Relaxed structures from a DFT study of Al(CH3) adsorbed on Mo(111)

They can include metastable forms and reference structures, such as a clean host or a free molecule. Learned potentials proposed many of the starting structures, and made any amorphous part.

A slab (AlCH3Mo84), relaxed in rev-vdW-DF2 with the first 42 atoms held:
89
Lattice="11.7814 0 0 -5.8907 10.203 0 0 0 27.5" pbc="T T F"
Mo 9.257 0.486 6
Mo 1.683 1.943 6
Mo 5.891 3.401 6
Mo -1.683 4.859 6
Mo 2.525 6.316 6
Mo 6.732 7.774 6
Mo -0.841 9.231 6
Mo 6.732 0.972 6.909
Mo -0.841 2.429 6.909
Mo 3.366 3.887 6.909
Mo 7.574 5.344 6.909
Mo 0 6.802 6.909
Mo 4.208 8.26 6.909
Mo -3.366 9.717 6.909
Mo 0 0 7.818
Mo 4.208 1.458 7.818
Mo 8.415 2.915 7.818
Mo 0.842 4.373 7.818
Mo 5.049 5.83 7.818
Mo -2.525 7.288 7.818
Mo 1.683 8.745 7.818
Mo 9.257 0.486 8.727
Mo 1.683 1.943 8.727
Mo 5.891 3.401 8.727
Mo -1.683 4.859 8.727
Mo 2.525 6.316 8.727
Mo 6.732 7.774 8.727
Mo -0.841 9.231 8.727
Mo 6.732 0.972 9.636
Mo -0.841 2.429 9.636
Mo 3.366 3.887 9.636
Mo 7.574 5.344 9.636
Mo 0 6.802 9.636
Mo 4.208 8.26 9.636
Mo -3.366 9.717 9.636
Mo 0 0 10.545
Mo 4.208 1.458 10.545
Mo 8.415 2.915 10.545
Mo 0.842 4.373 10.545
Mo 5.049 5.83 10.545
Mo -2.525 7.288 10.545
Mo 1.683 8.745 10.545
Mo 2.522 6.317 11.447
Mo 9.256 0.488 11.468
Mo 1.681 1.941 11.469
Mo 5.892 3.396 11.467
Mo -1.685 4.862 11.47
Mo 6.739 7.778 11.468
Mo -0.843 9.234 11.47
Mo 6.725 0.969 12.405
Mo -0.843 2.424 12.4
Mo 3.373 3.873 12.383
Mo 7.576 5.343 12.397
Mo -0.012 6.801 12.393
Mo 4.215 8.261 12.384
Mo -3.366 9.71 12.404
Mo 5.06 5.825 13.249
Mo 4.192 1.47 13.298
Mo 8.409 2.921 13.289
Mo 0.838 4.366 13.286
Mo -2.515 7.284 13.307
Mo 1.682 8.751 13.287
Mo 5.875 10.188 13.296
Mo 2.54 6.308 14.118
Mo 9.238 0.493 14.29
Mo 1.66 1.929 14.288
Mo 5.877 3.426 14.287
Mo -1.675 4.863 14.299
Mo 6.718 7.746 14.28
Mo -0.845 9.233 14.3
Mo 6.705 1.002 15.025
Mo -0.865 2.408 15.021
Mo 7.561 5.348 15.028
Mo 4.191 8.227 15.047
Mo -3.384 9.707 15.023
Mo 3.353 3.913 15.051
Mo 0.022 6.798 15.072
Mo 4.174 1.456 15.749
Mo 8.404 2.925 15.739
Mo 5.868 10.194 15.748
Mo 0.837 4.342 15.762
Mo -2.539 7.289 15.761
Mo 1.683 8.766 15.759
Mo 5.058 5.824 15.875
Al 2.579 6.303 16.739
C 4.331 5.946 18.035
H 4.766 4.94 18.212
H 5.074 6.736 18.264
H 3.553 6.052 18.816

A slab (AlCH3Mo84), relaxed in rev-vdW-DF2 with the first 42 atoms held:
89
Lattice="11.7814 0 0 -5.8907 10.203 0 0 0 27.5" pbc="T T F"
Mo 9.257 0.486 6
Mo 1.683 1.943 6
Mo 5.891 3.401 6
Mo -1.683 4.859 6
Mo 2.525 6.316 6
Mo 6.732 7.774 6
Mo -0.841 9.231 6
Mo 6.732 0.972 6.909
Mo -0.841 2.429 6.909
Mo 3.366 3.887 6.909
Mo 7.574 5.344 6.909
Mo 0 6.802 6.909
Mo 4.208 8.26 6.909
Mo -3.366 9.717 6.909
Mo 0 0 7.818
Mo 4.208 1.458 7.818
Mo 8.415 2.915 7.818
Mo 0.842 4.373 7.818
Mo 5.049 5.83 7.818
Mo -2.525 7.288 7.818
Mo 1.683 8.745 7.818
Mo 9.257 0.486 8.727
Mo 1.683 1.943 8.727
Mo 5.891 3.401 8.727
Mo -1.683 4.859 8.727
Mo 2.525 6.316 8.727
Mo 6.732 7.774 8.727
Mo -0.841 9.231 8.727
Mo 6.732 0.972 9.636
Mo -0.841 2.429 9.636
Mo 3.366 3.887 9.636
Mo 7.574 5.344 9.636
Mo 0 6.802 9.636
Mo 4.208 8.26 9.636
Mo -3.366 9.717 9.636
Mo 0 0 10.545
Mo 4.208 1.458 10.545
Mo 8.415 2.915 10.545
Mo 0.842 4.373 10.545
Mo 5.049 5.83 10.545
Mo -2.525 7.288 10.545
Mo 1.683 8.745 10.545
Mo 9.255 0.486 11.447
Mo 1.69 1.947 11.468
Mo 5.889 3.404 11.47
Mo -1.683 4.861 11.468
Mo 2.522 6.314 11.468
Mo 6.734 7.769 11.467
Mo -0.843 9.235 11.47
Mo 6.721 0.971 12.393
Mo -0.834 2.431 12.384
Mo 3.366 3.88 12.404
Mo 7.567 5.341 12.405
Mo -0.001 6.796 12.4
Mo 4.214 8.246 12.383
Mo -3.364 9.716 12.397
Mo -5.88 10.198 13.249
Mo 4.217 1.454 13.307
Mo 8.414 2.921 13.287
Mo 0.826 4.357 13.295
Mo 5.034 5.843 13.298
Mo -2.531 7.294 13.288
Mo 1.679 8.739 13.286
Mo 9.272 0.478 14.119
Mo 1.669 1.916 14.281
Mo 5.888 3.403 14.301
Mo -1.702 4.866 14.291
Mo 2.502 6.302 14.288
Mo 6.718 7.798 14.287
Mo -0.834 9.236 14.3
Mo -0.859 2.397 15.047
Mo 3.348 3.876 15.022
Mo 7.546 5.375 15.025
Mo -0.024 6.781 15.021
Mo -3.379 9.72 15.028
Mo 6.754 0.968 15.073
Mo 4.194 8.285 15.05
Mo 0.819 4.364 15.748
Mo 5.015 5.828 15.749
Mo -2.536 7.298 15.739
Mo 4.192 1.459 15.76
Mo 8.416 2.936 15.759
Mo 1.678 8.714 15.762
Mo -5.881 10.196 15.874
Al 9.312 0.473 16.739
C 11.061 0.116 18.035
H 5.599 9.312 18.216
H 0.026 0.903 18.261
H 10.284 0.23 18.817

A slab (AlCH3Mo84), relaxed in rev-vdW-DF2 with the first 42 atoms held:
89
Lattice="11.7814 0 0 -5.8907 10.203 0 0 0 27.5" pbc="T T F"
Mo 9.257 0.486 6
Mo 1.683 1.943 6
Mo 5.891 3.401 6
Mo -1.683 4.859 6
Mo 2.525 6.316 6
Mo 6.732 7.774 6
Mo -0.841 9.231 6
Mo 6.732 0.972 6.909
Mo -0.841 2.429 6.909
Mo 3.366 3.887 6.909
Mo 7.574 5.344 6.909
Mo 0 6.802 6.909
Mo 4.208 8.26 6.909
Mo -3.366 9.717 6.909
Mo 0 0 7.818
Mo 4.208 1.458 7.818
Mo 8.415 2.915 7.818
Mo 0.842 4.373 7.818
Mo 5.049 5.83 7.818
Mo -2.525 7.288 7.818
Mo 1.683 8.745 7.818
Mo 9.257 0.486 8.727
Mo 1.683 1.943 8.727
Mo 5.891 3.401 8.727
Mo -1.683 4.859 8.727
Mo 2.525 6.316 8.727
Mo 6.732 7.774 8.727
Mo -0.841 9.231 8.727
Mo 6.732 0.972 9.636
Mo -0.841 2.429 9.636
Mo 3.366 3.887 9.636
Mo 7.574 5.344 9.636
Mo 0 6.802 9.636
Mo 4.208 8.26 9.636
Mo -3.366 9.717 9.636
Mo 0 0 10.545
Mo 4.208 1.458 10.545
Mo 8.415 2.915 10.545
Mo 0.842 4.373 10.545
Mo 5.049 5.83 10.545
Mo -2.525 7.288 10.545
Mo 1.683 8.745 10.545
Mo 9.256 0.487 11.465
Mo 1.684 1.945 11.465
Mo 5.889 3.402 11.462
Mo -1.679 4.859 11.466
Mo 2.523 6.322 11.466
Mo 6.731 7.773 11.466
Mo -0.844 9.228 11.467
Mo 6.734 0.959 12.397
Mo -0.839 2.427 12.395
Mo 3.355 3.888 12.396
Mo 7.578 5.345 12.395
Mo -0.002 6.798 12.401
Mo 4.202 8.258 12.395
Mo -3.367 9.71 12.393
Mo 4.196 1.45 13.29
Mo 8.42 2.913 13.288
Mo 0.855 4.376 13.293
Mo 5.041 5.84 13.293
Mo -2.537 7.268 13.293
Mo 1.666 8.76 13.295
Mo 5.886 10.202 13.276
Mo 5.884 3.398 14.204
Mo 9.248 0.478 14.302
Mo 1.672 1.952 14.298
Mo -1.675 4.854 14.3
Mo 2.512 6.327 14.3
Mo 6.733 7.774 14.299
Mo -0.853 9.219 14.301
Mo -0.818 2.424 15.016
Mo -0.007 6.799 15.027
Mo 4.191 8.286 15.018
Mo -3.387 9.693 15.013
Mo 6.712 0.999 15.059
Mo 3.39 3.883 15.058
Mo 7.552 5.314 15.058
Mo 11.774 -0.001 15.734
Mo 4.146 1.399 15.753
Mo 8.477 2.897 15.75
Mo 0.842 4.379 15.753
Mo 5.016 5.9 15.75
Mo -2.535 7.275 15.751
Mo 1.661 8.746 15.752
Al 5.883 3.4 16.861
C 5.844 3.393 18.849
H 5.161 2.614 19.224
H 5.5 4.365 19.237
H 6.847 3.194 19.257
